Relaxed point defects in MgMo2O7 (P21/c)

Each is one defect in a periodic cell, named by the atoms that it adds and removes. Nearby atoms may have rearranged, and its site needn't be the most stable one. Unless it was free, the lattice is the bulk crystal's, which may come from another functional.

One O vacancy (Mg8Mo16O55, charge +2), loosely relaxed in r2SCAN:
79
Lattice="8.1385 -5.7078 0.0219 8.1385 5.7078 0.0219 1.7517 0 13.6362" pbc="T T T"
O 8.733 -3.543 0.85
O 8.808 2.145 0.903
O 5.969 -0.562 1.134
O 14.191 -0.568 1.091
Mg 7.358 -2.006 1.169
O 8.908 -0.69 1.281
Mg 7.358 3.566 1.266
O 8.903 5.029 1.326
O 5.985 -3.49 1.439
Mo 1.544 0.82 1.41
O 11.557 0.771 1.503
O 5.87 2.189 1.457
O 3.356 0.755 1.738
Mo 9.67 0.806 1.72
Mo 13.367 0.73 1.931
Mo 5.229 0.712 2.053
O 9.237 -4.459 3.28
O 7.667 -2.073 3.268
O 7.621 3.543 3.275
O 9.398 1.026 3.374
O 3.777 -1.779 3.526
O 11.566 -1.777 3.631
O 13.634 0.51 3.621
O 5.65 0.56 3.72
Mo 8.413 -3.178 4.336
Mo 7.911 3.49 4.979
Mo 11.63 3.647 5.195
Mo 11.471 -2.023 5.304
O 7.197 -3.811 5.35
O 9.739 3.606 5.368
O 9.556 -2.314 5.465
O 12.38 2.139 5.577
O 4.155 2.195 5.563
O 15.252 -0.843 5.673
Mg 13.774 0.64 5.656
Mg 5.575 0.839 5.717
O 7.165 2.066 5.679
O 4.368 -0.754 6.043
O 12.34 -0.685 6.072
O 10.991 -2.177 7.79
O 5.731 0.772 7.784
O 13.859 0.825 7.778
O 11.036 3.529 7.94
O 2.772 0.749 8.031
O 13.889 -2.118 8.244
Mg 4.278 -0.685 8.16
Mg 12.415 -0.668 8.162
O 10.921 0.741 8.168
O 8.367 -3.539 8.334
O 5.751 -2.098 8.419
O 8.386 2.19 8.381
Mo 10.205 -3.505 8.645
Mo 6.521 -3.621 8.729
Mo 6.53 2.114 8.674
Mo 10.222 2.204 8.749
O 8.529 -0.916 10.205
O 12.436 -0.623 10.164
O 10.564 -3.396 10.33
O 4.146 -0.421 10.256
O 6.241 1.864 10.327
O 8.508 4.689 10.293
O 14.429 1.726 10.392
O 10.543 2.308 10.441
Mo 8.254 -0.685 11.858
Mo 12.741 -0.678 11.859
Mo 4.558 -0.603 11.913
Mo 16.427 -0.728 11.967
O 6.371 -0.669 12.162
O 9.111 -4.94 12.29
Mg 10.49 -3.458 12.323
O 14.56 -0.681 12.257
O 8.995 0.802 12.309
Mg 10.53 2.164 12.446
O 12.027 -2.135 12.463
O 12.043 3.629 12.482
O 11.922 0.667 12.628
O 9.076 -2.017 12.72
O 9.136 3.658 12.802
O 3.8 0.696 12.962

One O vacancy (Mg8Mo16O55, charge +1, atomic moments summing to 0.9 μB), loosely relaxed in r2SCAN:
79
Lattice="8.1385 -5.7078 0.0219 8.1385 5.7078 0.0219 1.7517 0 13.6362" pbc="T T T"
O 8.735 -3.483 0.853
O 8.849 2.131 0.93
O 14.225 -0.555 1.121
O 5.955 -0.548 1.06
Mg 7.346 -2.01 1.19
O 5.917 -3.483 1.328
Mg 7.413 3.584 1.296
O 8.902 -0.68 1.367
Mo 1.52 0.796 1.399
O 5.915 2.231 1.406
O 8.971 4.942 1.446
O 11.56 0.729 1.54
O 3.419 0.84 1.745
Mo 9.684 0.807 1.786
Mo 13.385 0.747 1.934
Mo 5.234 0.757 1.993
O 9.189 -4.398 3.32
O 7.487 -2.112 3.276
O 7.586 3.466 3.319
O 9.43 1.054 3.445
O 3.725 -1.92 3.528
O 11.845 -1.715 3.492
O 13.734 0.642 3.626
O 5.654 0.561 3.674
Mo 8.372 -3.144 4.325
Mo 7.886 3.446 5.015
Mo 11.53 -1.979 5.134
O 9.632 -2.134 5.248
Mo 11.601 3.587 5.207
O 9.712 3.531 5.416
O 7.287 -3.791 5.498
O 4.099 2.203 5.514
Mg 5.502 0.823 5.648
O 12.387 2.112 5.644
O 15.251 -0.859 5.68
Mg 13.829 0.658 5.668
O 7.104 2.049 5.743
O 4.311 -0.768 6.011
O 12.343 -0.682 6.032
O 5.702 0.739 7.738
O 13.86 0.793 7.788
O 10.959 -2.174 7.885
O 11.023 3.521 7.964
O 13.873 -2.139 8.148
Mg 12.395 -0.692 8.124
O 2.776 0.745 8.06
Mg 4.261 -0.692 8.153
O 10.917 0.735 8.161
O 8.354 -3.55 8.379
O 5.737 -2.115 8.364
O 8.379 2.181 8.355
Mo 6.511 2.097 8.595
Mo 6.504 -3.63 8.722
Mo 10.196 -3.521 8.701
Mo 10.207 2.189 8.755
O 12.485 -0.641 10.132
O 4.155 -0.449 10.242
O 8.496 -0.846 10.254
O 6.217 1.885 10.251
O 8.537 4.702 10.31
O 10.536 -3.433 10.392
O 14.383 1.748 10.388
O 10.51 2.275 10.451
Mo 12.761 -0.694 11.836
Mo 4.543 -0.626 11.911
Mo 8.244 -0.639 11.917
Mo 16.443 -0.727 11.987
O 6.355 -0.628 12.172
O 9.061 -4.913 12.314
O 14.574 -0.708 12.268
Mg 10.487 -3.459 12.408
O 12.049 -2.152 12.428
O 8.994 0.849 12.362
Mg 10.554 2.159 12.47
O 12.076 3.574 12.463
O 11.928 0.641 12.6
O 9.09 -1.982 12.725
O 9.192 3.687 12.821
O 3.748 0.647 12.929

One Mg vacancy (Mg7Mo16O56, charge -2), loosely relaxed in r2SCAN:
79
Lattice="8.1385 -5.7078 0.0219 8.1385 5.7078 0.0219 1.7517 0 13.6362" pbc="T T T"
O 14.157 -0.773 0.925
O 8.814 -3.718 0.98
O 8.881 2.002 0.962
O 5.891 -3.679 1.223
O 5.962 -0.757 1.152
O 5.998 2.002 1.214
Mg 7.441 3.5 1.289
Mg 7.36 -2.263 1.379
O 3.416 0.921 1.389
O 9.002 4.887 1.413
O 8.874 -0.832 1.485
O 11.5 0.645 1.63
Mo 1.591 0.706 1.797
Mo 13.393 0.538 1.869
Mo 5.21 0.636 1.911
Mo 9.652 0.673 1.878
O 3.609 -1.115 3.079
O 11.819 -1.687 3.326
O 7.381 3.482 3.288
O 7.331 -2.422 3.391
O 13.929 0.403 3.448
O 9.514 -4.756 3.483
O 9.338 0.981 3.518
O 5.652 0.706 3.578
Mo 3.412 -1.76 4.685
O 12.355 2.466 4.744
Mo 11.519 -2.012 4.987
Mo 7.869 3.557 4.962
Mo 7.787 -2.151 5.059
O 9.75 3.611 5.11
O 9.65 -2.112 5.245
O 4.189 2.21 5.39
O 7.122 -0.637 5.584
Mg 5.669 0.808 5.596
O 15.464 -0.718 5.663
O 4.197 -0.657 5.857
O 12.179 -0.726 5.943
O 7.108 2.244 5.885
O 7.157 -3.36 6.1
O 5.604 0.851 7.691
O 5.75 -1.975 8.006
O 13.922 -2.002 8.026
Mg 4.226 -0.694 7.976
Mg 12.4 -0.639 7.976
O 13.726 0.872 8.049
O 10.999 3.488 8.045
O 11.034 -2.217 8.056
O 2.758 0.682 8.075
O 10.845 0.689 8.087
O 8.43 -3.553 8.408
O 8.37 2.174 8.357
Mo 6.506 -3.452 8.529
Mo 6.479 2.199 8.467
Mo 10.222 -3.58 8.774
Mo 10.184 2.13 8.759
O 4.361 -0.679 10.055
O 12.444 -0.739 10.089
O 6.17 2.042 10.132
O 6.333 -3.419 10.234
O 8.679 -1.008 10.368
O 8.612 4.652 10.392
O 10.5 -3.586 10.488
O 10.458 2.109 10.472
Mo 4.641 -0.797 11.752
Mo 12.75 -0.823 11.782
Mo 8.34 -0.827 12.019
Mo 16.467 -0.839 12.072
O 14.567 -0.786 12.155
O 6.458 -0.724 12.18
O 9.062 -5.033 12.441
O 12.064 -2.274 12.433
O 12.102 3.441 12.38
Mg 10.564 -3.653 12.497
O 3.799 0.514 12.54
O 9.074 0.664 12.491
Mg 10.603 2.045 12.486
O 11.954 0.521 12.565
O 9.226 3.528 12.823
O 9.159 -2.166 12.867

One Mg vacancy (Mg7Mo16O56, charge -1, atomic moments summing to 0.8 μB), loosely relaxed in r2SCAN:
79
Lattice="8.1385 -5.7078 0.0219 8.1385 5.7078 0.0219 1.7517 0 13.6362" pbc="T T T"
O 14.188 -0.736 0.942
O 8.824 -3.694 0.976
O 8.903 2.02 0.953
O 5.976 -0.71 1.149
O 6.03 2.063 1.215
O 5.915 -3.641 1.3
Mg 7.485 3.542 1.299
Mg 7.364 -2.232 1.373
O 3.427 0.945 1.377
O 9.027 4.932 1.427
O 8.876 -0.825 1.461
O 11.512 0.618 1.636
Mo 1.604 0.749 1.822
Mo 13.402 0.555 1.886
Mo 5.224 0.697 1.883
Mo 9.66 0.674 1.866
O 3.51 -1.113 3.122
O 7.448 3.533 3.303
O 11.696 -1.751 3.394
O 9.506 -4.679 3.5
O 7.328 -2.35 3.45
O 13.889 0.363 3.478
O 9.339 0.96 3.507
O 5.595 0.739 3.569
Mo 3.405 -1.791 4.704
O 12.375 2.451 4.678
Mo 7.886 3.595 4.989
Mo 7.717 -2.062 5.111
Mo 11.425 -2.051 5.053
O 9.763 3.56 5.202
O 9.532 -2.149 5.377
O 7.183 -0.49 5.524
O 4.094 2.177 5.462
Mg 5.626 0.873 5.576
O 15.528 -0.65 5.681
O 4.272 -0.703 5.86
O 7.047 2.308 5.883
O 12.124 -0.763 5.976
O 6.893 -3.165 6.256
O 5.663 0.799 7.669
O 5.831 -2.002 7.938
Mg 4.254 -0.696 7.923
Mg 12.338 -0.72 8.012
O 13.794 0.701 8.004
O 11.05 3.488 8.007
O 10.927 -2.223 8.051
O 13.857 -2.071 8.071
O 2.847 0.688 8.089
O 10.882 0.698 8.107
O 8.396 2.201 8.333
O 8.422 -3.831 8.383
Mo 6.562 -3.629 8.425
Mo 6.502 2.157 8.467
Mo 10.208 2.154 8.745
Mo 10.224 -3.632 8.79
O 4.486 -0.746 9.971
O 6.265 -3.433 10.092
O 12.44 -0.739 10.102
O 6.215 1.939 10.127
O 8.649 -1.091 10.342
O 8.613 4.666 10.382
O 10.502 -3.598 10.49
O 10.481 2.161 10.452
Mo 4.673 -0.792 11.697
Mo 12.749 -0.821 11.799
Mo 8.35 -0.831 11.994
Mo 16.474 -0.827 12.066
O 14.572 -0.796 12.156
O 6.471 -0.717 12.186
O 12.135 3.452 12.33
O 9.044 -5.004 12.423
O 12.046 -2.263 12.444
O 3.8 0.522 12.435
O 9.109 0.663 12.413
Mg 10.56 -3.65 12.522
Mg 10.619 2.065 12.486
O 11.976 0.539 12.574
O 9.252 3.559 12.821
O 9.148 -2.162 12.869

One interstitial O atom (Mg8Mo16O57, charge -2), loosely relaxed in r2SCAN:
81
Lattice="8.1385 -5.7078 0.0219 8.1385 5.7078 0.0219 1.7517 0 13.6362" pbc="T T T"
O 9.002 -3.62 0.906
O 14.305 -0.551 0.861
O 6.118 -0.602 0.97
O 8.949 2.159 0.967
O 5.989 -3.446 1.192
Mg 7.538 -2.134 1.239
Mg 7.537 3.691 1.238
O 3.613 0.738 1.294
O 5.951 2.321 1.282
O 11.725 0.743 1.37
O 9.138 5.011 1.403
O 9.152 -0.834 1.473
Mo 1.797 0.807 1.721
Mo 13.407 0.758 1.759
Mo 5.461 0.773 1.896
Mo 9.081 0.783 2.16
O 7.411 0.782 2.782
O 7.487 -2.32 3.265
O 7.549 3.639 3.27
O 9.784 -4.625 3.42
O 3.565 -1.933 3.42
O 11.814 -2.058 3.478
O 13.684 0.589 3.502
O 5.064 0.638 3.595
O 9.993 1.062 3.609
Mo 7.74 -2.178 4.956
Mo 7.752 3.558 4.976
Mo 11.438 -2.139 5.116
Mo 11.418 3.528 5.083
O 9.553 -2.084 5.364
O 9.552 3.517 5.443
O 6.953 -0.739 5.502
Mg 5.457 0.681 5.521
Mg 13.689 0.673 5.478
O 12.235 2.084 5.571
O 6.893 2.178 5.633
O 15.191 -0.721 5.664
O 3.972 2.092 5.688
O 6.987 -3.542 5.764
O 4.06 -0.823 5.93
O 12.285 -0.79 5.934
O 5.62 0.69 7.638
O 13.765 0.718 7.655
O 10.946 -2.224 7.956
O 13.875 -2.186 8.001
O 5.72 -2.142 7.976
Mg 4.198 -0.771 8.016
Mg 12.389 -0.759 8.034
O 10.941 3.443 8.032
O 2.744 0.675 8.126
O 10.908 0.652 8.22
O 8.344 -3.586 8.31
O 8.328 2.058 8.278
Mo 6.449 -3.638 8.445
Mo 6.448 2.03 8.473
Mo 10.16 -3.575 8.732
Mo 10.136 2.092 8.785
O 12.66 -0.802 10.012
O 4.421 -0.725 10.015
O 6.126 1.847 10.128
O 14.268 1.897 10.122
O 10.456 -3.471 10.424
O 8.669 -0.806 10.372
O 8.495 4.78 10.427
O 10.357 2.213 10.484
Mo 4.692 -0.75 11.728
Mo 12.817 -0.744 11.742
Mo 8.39 -0.669 12.048
O 6.498 -0.72 12.148
Mo 16.49 -0.67 12.131
O 14.587 -0.613 12.242
O 11.884 0.596 12.303
O 9.114 -4.848 12.369
O 12.155 -2.212 12.374
O 3.841 0.591 12.445
O 12.16 3.503 12.374
Mg 10.656 -3.547 12.463
O 9.045 0.862 12.494
Mg 10.645 2.15 12.569
O 9.313 -2.007 12.781
O 9.329 3.708 12.797

One interstitial O atom (Mg8Mo16O57, charge -1, atomic moments summing to 0.8 μB), loosely relaxed in r2SCAN:
81
Lattice="8.1385 -5.7078 0.0219 8.1385 5.7078 0.0219 1.7517 0 13.6362" pbc="T T T"
O 8.825 -3.631 0.873
O 14.183 -0.613 0.987
O 8.97 2.089 0.955
O 6.092 -0.602 1.134
O 5.874 -3.514 1.212
Mg 7.428 -2.147 1.234
Mg 7.475 3.598 1.247
O 9.078 -0.814 1.323
O 3.456 0.748 1.311
O 6.002 2.184 1.327
O 8.989 4.979 1.314
O 11.54 0.682 1.439
Mo 1.595 0.78 1.668
Mo 13.314 0.707 1.81
Mo 5.243 0.737 1.869
Mo 9.494 0.725 2.046
O 7.47 -2.262 3.251
O 8.293 0.847 3.292
O 7.516 3.609 3.26
O 9.552 -4.687 3.361
O 11.848 -2.014 3.412
O 3.636 -1.848 3.416
O 13.647 0.603 3.52
O 5.338 0.646 3.587
O 10.529 0.87 3.672
Mo 7.772 -2.136 4.942
Mo 7.785 3.55 4.958
Mo 11.484 -2.091 5.064
Mo 11.483 3.582 5.084
O 9.603 -2.071 5.301
O 9.608 3.48 5.37
Mg 13.757 0.696 5.52
O 6.985 -0.734 5.569
O 15.267 -0.697 5.622
Mg 5.528 0.715 5.584
O 4.015 2.122 5.598
O 12.346 2.168 5.57
O 7.05 -3.518 5.74
O 6.91 2.228 5.704
O 4.089 -0.753 5.935
O 12.342 -0.77 5.911
O 5.624 0.737 7.687
O 13.784 0.738 7.658
O 10.942 -2.192 7.919
O 5.703 -2.127 8.049
Mg 4.2 -0.73 8.022
Mg 12.376 -0.726 8.014
O 10.936 3.492 7.995
O 13.872 -2.139 8.081
O 2.74 0.712 8.086
O 10.908 0.705 8.156
O 8.337 -3.561 8.292
O 8.334 2.099 8.307
Mo 6.453 -3.625 8.479
Mo 6.457 2.073 8.525
Mo 10.154 -3.543 8.694
Mo 10.152 2.134 8.76
O 4.358 -0.65 10.041
O 12.538 -0.748 10.019
O 6.157 1.868 10.184
O 14.299 1.861 10.155
O 8.617 -0.86 10.284
O 8.548 4.69 10.346
O 10.421 -3.457 10.396
O 10.413 2.214 10.463
Mo 12.762 -0.759 11.734
Mo 4.628 -0.692 11.746
Mo 8.323 -0.695 11.949
Mo 16.449 -0.765 12.031
O 14.569 -0.755 12.196
O 6.446 -0.64 12.173
O 9.031 -4.939 12.353
Mg 10.525 -3.556 12.418
O 12.017 -2.185 12.367
O 11.948 0.622 12.374
O 9.057 0.786 12.438
O 12.104 3.551 12.378
O 3.763 0.627 12.498
Mg 10.624 2.13 12.53
O 9.131 -2.06 12.765
O 9.217 3.625 12.811

One interstitial Mg atom (Mg9Mo16O56, charge +2), loosely relaxed in r2SCAN:
81
Lattice="8.1385 -5.7078 0.0219 8.1385 5.7078 0.0219 1.7517 0 13.6362" pbc="T T T"
O 9.083 -3.525 0.83
O 8.699 2.018 0.894
Mg 7.533 -2.065 1.131
O 3.622 0.237 1.097
O 14.177 -0.5 1.172
O 6.446 -0.436 1.269
Mo 1.782 0.618 1.315
O 5.733 2.284 1.268
Mg 7.316 3.584 1.262
O 6.093 -3.401 1.358
O 9.308 -0.887 1.405
O 11.611 0.985 1.444
O 8.922 4.94 1.353
Mo 9.761 0.827 1.671
Mo 5.275 0.717 1.84
Mo 13.421 0.879 1.926
Mg 9.884 -2.458 2.519
O 10.083 -4.495 2.965
O 8.016 -2.307 3.251
O 9.532 1.063 3.32
O 7.467 3.486 3.265
O 3.655 -2.003 3.491
O 13.603 0.729 3.631
O 5.262 0.759 3.563
O 11.202 -1.805 3.779
Mo 7.78 -2.086 5.01
Mo 7.75 3.586 4.97
Mo 11.462 3.552 5.169
O 6.99 -0.6 5.333
O 9.573 3.544 5.351
Mo 11.347 -2.065 5.514
O 15.245 -0.621 5.561
Mg 5.497 0.753 5.601
O 3.964 2.119 5.628
O 6.861 -3.38 5.687
Mg 13.729 0.744 5.676
O 12.162 2.048 5.657
O 9.434 -2.093 5.792
O 6.88 2.285 5.752
O 4.167 -0.799 5.96
O 12.427 -0.799 6.07
O 5.608 0.747 7.707
O 11.047 -2.21 7.795
O 13.845 0.782 7.803
O 10.95 3.474 7.912
Mg 4.211 -0.749 8.06
O 2.722 0.713 8.066
O 10.924 0.674 8.124
Mg 12.458 -0.693 8.205
O 13.876 -2.161 8.346
O 5.747 -2.106 8.251
O 8.351 2.065 8.327
O 8.381 -3.547 8.364
Mo 6.486 2.011 8.619
Mo 6.507 -3.603 8.668
Mo 10.207 -3.526 8.676
Mo 10.181 2.119 8.708
O 8.645 -1.047 10.134
O 4.228 -0.636 10.145
O 12.426 -0.541 10.198
O 10.608 -3.422 10.345
O 6.256 1.653 10.263
O 14.376 1.857 10.346
O 8.575 4.759 10.285
O 10.504 2.24 10.401
Mo 8.334 -0.775 11.778
Mo 4.63 -0.746 11.806
Mo 12.775 -0.642 11.879
Mo 16.469 -0.686 11.959
O 6.468 -0.819 12.091
O 14.598 -0.599 12.244
O 8.99 0.763 12.195
O 9.12 -4.901 12.336
Mg 10.628 -3.517 12.349
O 12.161 -2.155 12.436
Mg 10.499 2.143 12.405
O 12.082 3.516 12.438
O 9.226 -2.023 12.709
O 3.788 0.579 12.7
O 11.895 0.63 12.726
O 9.148 3.681 12.801

One interstitial Mg atom (Mg9Mo16O56, charge +1, atomic moments summing to 0.9 μB), loosely relaxed in r2SCAN:
81
Lattice="8.1385 -5.7078 0.0219 8.1385 5.7078 0.0219 1.7517 0 13.6362" pbc="T T T"
O 9.071 -3.477 0.829
O 8.694 2.009 0.901
Mg 7.558 -2.092 1.143
O 3.692 0.194 1.068
O 6.464 -0.468 1.226
O 14.132 -0.517 1.157
Mo 1.766 0.543 1.237
O 6.083 -3.416 1.34
O 5.738 2.269 1.255
Mg 7.298 3.576 1.279
O 8.865 4.884 1.431
O 9.315 -0.863 1.452
O 11.599 1.001 1.462
Mo 9.75 0.839 1.718
Mo 5.286 0.687 1.826
Mo 13.412 0.874 1.925
Mg 9.886 -2.548 2.494
O 10.221 -4.428 2.906
O 8.001 -2.287 3.267
O 7.399 3.449 3.295
O 9.509 1.1 3.365
O 3.683 -2.039 3.488
O 5.313 0.711 3.562
O 13.602 0.722 3.632
O 11.192 -1.756 3.76
Mo 7.777 -2.096 5.019
Mo 7.736 3.569 4.982
Mo 11.458 3.549 5.156
O 9.567 3.537 5.335
O 6.99 -0.615 5.381
Mo 11.341 -2.061 5.479
O 15.229 -0.641 5.582
Mg 5.487 0.745 5.567
O 3.979 2.13 5.598
O 6.859 -3.399 5.697
Mg 13.717 0.736 5.666
O 12.156 2.053 5.672
O 9.436 -2.113 5.802
O 6.888 2.267 5.792
O 4.149 -0.798 5.958
O 12.399 -0.781 6.078
O 5.597 0.747 7.693
O 11.051 -2.218 7.825
O 13.84 0.783 7.797
O 10.946 3.482 7.929
Mg 4.209 -0.745 8.056
O 2.725 0.712 8.095
O 10.917 0.682 8.134
O 5.747 -2.1 8.225
Mg 12.45 -0.688 8.182
O 13.873 -2.151 8.32
O 8.351 2.075 8.328
O 8.381 -3.542 8.371
Mo 6.478 2.018 8.59
Mo 6.503 -3.595 8.651
Mo 10.209 -3.524 8.704
Mo 10.177 2.127 8.723
O 8.656 -1.018 10.149
O 4.253 -0.652 10.133
O 12.442 -0.521 10.168
O 6.25 1.669 10.235
O 14.37 1.873 10.328
O 8.595 4.793 10.298
O 10.588 -3.423 10.379
O 10.497 2.245 10.416
Mo 8.346 -0.753 11.797
Mo 4.639 -0.747 11.803
Mo 12.778 -0.624 11.855
Mo 16.475 -0.671 11.976
O 6.478 -0.828 12.067
O 14.6 -0.575 12.227
O 8.987 0.794 12.206
O 9.119 -4.89 12.369
Mg 10.637 -3.502 12.414
O 12.174 -2.14 12.4
Mg 10.499 2.156 12.432
O 12.076 3.517 12.436
O 3.798 0.594 12.648
O 9.24 -2.004 12.705
O 11.893 0.64 12.702
O 9.141 3.685 12.805

O in place of one Mg atom (Mg7Mo16O57, charge +2), loosely relaxed in r2SCAN:
80
Lattice="8.1385 -5.7078 0.0219 8.1385 5.7078 0.0219 1.7517 0 13.6362" pbc="T T T"
O 8.695 -3.631 0.935
O 8.713 2.094 0.905
O 5.998 -0.595 1.097
Mg 7.332 3.655 1.227
O 5.744 -3.606 1.304
Mg 7.221 -2.226 1.253
O 14.082 -0.639 1.251
O 8.901 4.952 1.332
O 8.905 -0.814 1.383
O 5.909 2.2 1.36
O 3.364 0.743 1.52
Mo 9.605 0.73 1.562
Mo 1.468 0.77 1.723
Mo 5.185 0.731 1.902
O 11.376 0.843 1.859
Mo 13.35 0.676 2.155
O 7.464 -2.294 3.28
O 7.755 3.446 3.26
O 9.365 -4.708 3.404
O 9.039 1.06 3.383
O 12.185 -1.168 3.489
O 5.479 0.606 3.602
O 14.05 0.795 3.686
O 4.345 -2.186 3.78
Mo 8.511 2.483 4.442
Mo 7.948 -2.064 4.906
O 9.77 -1.8 5.014
Mo 11.685 -1.716 5.043
O 10.191 2.836 5.218
O 4.309 2.466 5.375
Mo 11.97 3.468 5.399
O 7.09 -0.705 5.503
O 7.313 1.93 5.541
Mg 5.54 0.849 5.599
O 8.403 4.394 5.712
O 15.332 -0.787 5.785
O 7.449 -3.406 6.011
O 4.163 -0.622 6.036
O 12.202 -0.55 6.209
O 13.049 2.343 6.229
O 15.052 -0.269 6.881
Mo 6.349 -3.381 7.708
O 5.547 1.035 7.717
O 10.959 3.64 7.919
O 10.69 -2.028 8.12
Mg 4.064 -0.433 8.144
O 2.535 0.909 8.084
O 10.686 0.882 8.11
O 5.777 -1.858 8.217
O 13.748 -1.847 8.301
Mg 12.152 -0.531 8.27
O 8.209 2.375 8.373
O 8.022 -3.506 8.546
O 13.549 1.133 8.526
Mo 6.355 2.323 8.664
Mo 10.061 2.357 8.729
Mo 9.912 -3.418 8.821
O 4.199 -0.499 10.132
O 8.483 -1.048 10.302
O 6.056 2.018 10.298
O 8.482 4.703 10.281
O 12.118 -0.5 10.358
O 10.411 2.37 10.414
O 10.304 -3.466 10.496
Mo 4.523 -0.655 11.824
Mo 8.231 -0.748 11.947
Mo 16.319 -0.772 11.955
Mo 12.587 -0.715 11.997
O 14.421 -0.724 12.175
O 6.351 -0.622 12.18
O 9.06 0.733 12.311
O 8.894 -4.977 12.373
Mg 10.472 2.193 12.418
O 12.01 3.545 12.394
Mg 10.406 -3.603 12.497
O 11.947 -2.199 12.554
O 3.685 0.628 12.665
O 9.032 -2.09 12.812
O 9.04 3.627 12.79
O 11.871 0.6 13.013

O in place of one Mg atom (Mg7Mo16O57, charge -2), loosely relaxed in r2SCAN:
80
Lattice="8.1385 -5.7078 0.0219 8.1385 5.7078 0.0219 1.7517 0 13.6362" pbc="T T T"
O 14.222 -0.788 0.824
O 8.809 -3.773 0.902
O 9.018 2.014 0.929
O 5.898 -3.691 1.121
O 6.08 2.01 1.13
O 5.935 -0.76 1.153
Mg 7.364 -2.258 1.256
O 8.903 -0.839 1.323
O 3.427 1.001 1.291
Mg 7.523 3.487 1.253
O 9.02 4.896 1.467
O 11.555 0.551 1.581
Mo 13.452 0.512 1.781
Mo 9.706 0.619 1.814
Mo 1.621 0.724 1.792
Mo 5.208 0.688 1.815
O 3.348 -1.004 3.004
O 7.428 -2.385 3.247
O 14.03 0.383 3.346
O 7.354 3.399 3.256
O 11.878 -1.695 3.368
O 9.525 -4.619 3.454
O 5.541 0.75 3.51
O 9.349 0.861 3.458
O 12.342 2.52 4.453
Mo 3.307 -1.764 4.568
Mo 7.807 -2.164 4.943
Mo 7.82 3.451 4.935
Mo 11.535 -1.999 5.021
O 9.703 3.476 5.081
O 9.664 -2.013 5.238
O 4.136 2.186 5.427
O 7.004 -0.724 5.517
Mg 5.586 0.735 5.528
O 15.425 -0.826 5.647
O 4.074 -0.699 5.791
O 7.23 -3.463 5.871
O 7.058 2.135 5.858
O 12.257 -0.743 5.989
O 5.517 0.74 7.627
O 5.509 -2.17 7.905
Mg 4.04 -0.687 7.898
O 10.961 -2.222 7.962
O 13.943 -2.125 7.994
Mg 12.439 -0.743 8.019
O 2.543 0.711 8.017
O 10.824 3.51 8.043
O 11.029 0.722 8.111
O 8.359 1.925 8.308
Mo 6.465 2.047 8.398
O 8.269 -3.33 8.543
O 13.957 0.69 8.478
Mo 10.121 -3.519 8.745
Mo 10.162 2.071 8.759
Mo 6.437 -3.17 8.93
O 13.555 1.198 9.844
O 4.332 -0.639 9.922
O 12.362 -1.136 10.071
O 6.157 1.879 10.059
O 8.827 -0.765 10.31
O 8.624 4.501 10.338
O 10.522 -3.534 10.424
O 6.448 -2.288 10.423
O 10.43 2.107 10.465
Mo 4.779 -0.784 11.593
Mo 12.772 -0.977 11.736
Mo 8.396 -0.708 11.956
Mo 8.372 4.788 11.991
O 14.605 -0.966 12.074
O 6.544 -0.384 12.18
O 9.024 -5.045 12.272
O 12.308 3.426 12.252
Mg 10.557 -3.704 12.448
O 3.817 0.439 12.385
O 12.046 0.464 12.412
O 12.075 -2.336 12.547
Mg 10.767 2.061 12.452
O 9.212 0.683 12.565
O 9.121 -2.148 12.752
O 9.376 3.545 12.793

O in place of one Mg atom (Mg7Mo16O57, charge +3, atomic moments summing to 0.8 μB), loosely relaxed in r2SCAN:
80
Lattice="8.1385 -5.7078 0.0219 8.1385 5.7078 0.0219 1.7517 0 13.6362" pbc="T T T"
O 8.687 -3.618 0.931
O 8.653 2.086 0.858
O 5.969 -0.629 1.134
O 13.983 -0.671 1.235
Mg 7.297 3.618 1.188
Mg 7.25 -2.203 1.274
O 8.809 4.961 1.281
O 8.848 -0.773 1.364
O 5.866 2.185 1.388
O 3.33 0.698 1.533
Mo 9.584 0.753 1.492
O 5.835 -3.706 1.604
Mo 1.429 0.749 1.696
O 11.419 0.83 1.705
Mo 5.147 0.703 1.918
Mo 13.237 0.557 2.181
O 7.783 3.469 3.24
O 7.51 -2.306 3.306
O 9.136 1.116 3.309
O 9.306 -4.743 3.376
O 12.33 -0.944 3.517
O 5.433 0.589 3.618
O 4.374 -2.198 3.797
O 13.972 0.697 3.871
Mo 8.554 2.512 4.419
Mo 8.014 -2.066 4.925
O 9.867 -1.791 4.974
Mo 11.747 -1.637 5.048
O 10.225 2.837 5.211
O 4.395 2.566 5.338
Mo 12 3.48 5.418
O 7.16 -0.704 5.508
O 7.356 1.895 5.476
Mg 5.578 0.85 5.6
O 15.339 -0.845 5.844
O 8.414 4.335 5.774
O 7.491 -3.396 6.016
O 4.205 -0.605 6.031
O 13.082 2.347 6.241
O 12.195 -0.537 6.272
O 15.04 -0.347 6.946
Mo 6.36 -3.378 7.729
O 5.56 1.067 7.698
O 10.986 3.65 7.869
O 10.695 -2.027 8.133
Mg 4.08 -0.418 8.144
O 2.547 0.914 8.071
O 10.682 0.896 8.084
O 5.797 -1.852 8.235
O 13.747 -1.818 8.321
Mg 12.13 -0.521 8.333
O 8.212 2.409 8.332
O 13.549 1.142 8.543
O 8.032 -3.522 8.55
Mo 6.37 2.344 8.659
Mo 10.066 2.382 8.683
Mo 9.922 -3.425 8.826
O 4.186 -0.481 10.133
O 8.49 4.746 10.234
O 8.475 -1.11 10.299
O 6.087 2.014 10.289
O 12.059 -0.494 10.373
O 10.402 2.403 10.368
O 10.314 -3.489 10.5
Mo 4.505 -0.654 11.823
Mo 8.211 -0.778 11.934
Mo 16.295 -0.763 11.903
Mo 12.563 -0.708 12
O 14.4 -0.708 12.145
O 6.337 -0.636 12.176
O 9.053 0.703 12.278
O 8.86 -4.982 12.386
Mg 10.428 2.202 12.356
O 11.974 3.549 12.382
Mg 10.388 -3.608 12.494
O 11.929 -2.185 12.571
O 3.674 0.628 12.677
O 8.985 -2.117 12.839
O 8.981 3.622 12.755
O 11.84 0.616 13.008
